Relaxed structures: P63/mmc C(0001) on Fm-3m HfO2(111)

9 cells of C(0001) on 4 of HfO2(111), with [2-1-10] along [10-1]; the film is strained by −3.3% and −3.3% in the plane and −1.1% along its normal. The learned potential PET-MAD placed the film on the substrate, for up to three pairs of terminations. DFT then relaxed up to 6 Å on each side of the interface, with the rest of the substrate held and the rest of the film rigid, and the same atoms of each slab alone.

The strained slab of P63/mmc C(0001) alone (C72), relaxed in r2SCAN+rVV10:
72
Lattice="7.1247 0 0 -3.5624 6.1702 0 0 0 24" pbc="T T F"
C 1.729 0.368 6.857
C 4.104 0.368 6.856
C 6.478 0.368 6.856
C 0.541 1.054 6.857
C 2.916 1.054 6.856
C 5.291 1.054 6.856
C 0.541 2.425 6.857
C 2.915 2.425 6.855
C 5.291 2.425 6.856
C -0.646 3.11 6.856
C 1.728 3.111 6.856
C 4.103 3.11 6.857
C -0.646 4.482 6.857
C 1.728 4.482 6.856
C 4.103 4.482 6.857
C -1.834 5.167 6.856
C 0.541 5.168 6.855
C 2.916 5.167 6.856
C 1.781 0.373 10.287
C 4.156 0.373 10.287
C 6.53 0.373 10.287
C -0.596 1.744 10.287
C 1.779 1.744 10.287
C 4.154 1.744 10.287
C 0.591 2.429 10.287
C 2.967 2.43 10.287
C 5.341 2.431 10.287
C -1.783 3.802 10.287
C 0.592 3.801 10.287
C 2.967 3.801 10.287
C -0.595 4.487 10.287
C 1.779 4.486 10.287
C 4.155 4.487 10.287
C -2.97 5.859 10.287
C -0.594 5.858 10.287
C 1.78 5.857 10.287
C 1.8 0.384 13.732
C 4.175 0.384 13.732
C 6.55 0.384 13.732
C 0.612 1.07 13.732
C 2.987 1.07 13.732
C 5.362 1.07 13.732
C 0.612 2.441 13.732
C 2.987 2.441 13.732
C 5.362 2.441 13.732
C -0.575 3.126 13.732
C 1.8 3.126 13.732
C 4.174 3.126 13.732
C -0.575 4.498 13.732
C 1.8 4.498 13.732
C 4.175 4.498 13.732
C -1.763 5.183 13.732
C 0.612 5.183 13.732
C 2.987 5.183 13.732
C 1.781 0.375 17.255
C 4.156 0.375 17.255
C 6.531 0.375 17.255
C -0.594 1.747 17.254
C 1.781 1.747 17.254
C 4.156 1.747 17.254
C 0.593 2.432 17.255
C 2.968 2.432 17.255
C 5.343 2.432 17.255
C -1.782 3.803 17.254
C 0.593 3.803 17.254
C 2.968 3.803 17.254
C -0.594 4.489 17.255
C 1.781 4.489 17.255
C 4.156 4.489 17.255
C -2.969 5.86 17.254
C -0.594 5.86 17.254
C 1.781 5.86 17.254
